Relaxed point defects in GdLa3Ni4 (P3m1)

Each is one defect in a periodic cell, named by the atoms that it adds and removes. Nearby atoms may have rearranged, and its site needn't be the most stable one. Unless it was free, the lattice is the bulk crystal's, which may come from another functional.

One interstitial H atom (Gd8HLa24Ni32, net moment 0.6 μB), relaxed in r2SCAN with the lattice free:
65
Lattice="4.0436 7.0037 0 -8.0872 0 0 0 0 28.5666" pbc="T T T"
Gd -4.043 2.332 1.685
Gd 0.001 2.333 1.679
Gd -2.021 5.835 1.685
Gd 2.022 5.835 1.685
Ni -6.064 1.165 3.421
Ni -2.022 1.165 3.421
Ni -4.043 4.667 3.419
Ni 0.001 4.668 3.421
Ni 0.001 7.002 3.443
Ni -6.063 3.501 3.452
Ni -2.023 3.501 3.452
Ni -4.043 6.999 3.452
La -4.043 2.331 5.327
La 0.001 2.333 5.332
La -2.02 5.835 5.327
La 2.021 5.835 5.327
La -6.064 1.165 8.995
La -2.022 1.165 8.995
La -4.043 4.667 8.999
La 0.001 4.668 8.995
Ni 0.001 2.333 10.849
Ni -4.043 2.332 10.852
Ni -6.065 3.5 10.854
Ni -2.021 3.5 10.854
Ni -2.021 5.835 10.852
Ni 2.022 5.835 10.852
Ni -4.043 7.002 10.854
Ni 0.001 7.002 10.855
La -6.065 1.165 12.77
La -2.021 1.165 12.77
La -4.043 4.667 12.771
La 0.001 4.667 12.77
Gd -4.043 2.332 15.957
Gd 0.001 2.333 15.953
Gd -2.021 5.835 15.957
Gd 2.022 5.835 15.957
Ni -6.066 1.166 17.686
Ni -2.02 1.166 17.686
Ni -6.064 3.5 17.721
Ni -2.022 3.5 17.721
Ni -4.043 4.667 17.69
Ni 0.001 4.665 17.686
Ni -4.043 7.001 17.721
Ni 0.001 7.002 17.72
La -4.043 2.332 19.595
La 0.001 2.333 19.591
La -2.021 5.834 19.595
La 2.022 5.834 19.595
La -6.06 1.162 23.262
La -2.026 1.162 23.262
La -4.043 4.667 23.283
La 0.001 4.673 23.262
Ni 0.001 2.333 24.982
Ni -4.043 2.311 25.144
Ni -6.061 3.502 25.1
Ni -2.025 3.502 25.1
Ni -2.003 5.845 25.144
Ni 2.004 5.845 25.144
Ni -4.043 6.997 25.1
Ni 0.001 7.002 25.12
La -4.043 4.667 27.041
La -6.119 1.197 27.062
La -1.967 1.197 27.062
La 0.001 4.604 27.062
H 0.001 2.333 27.985
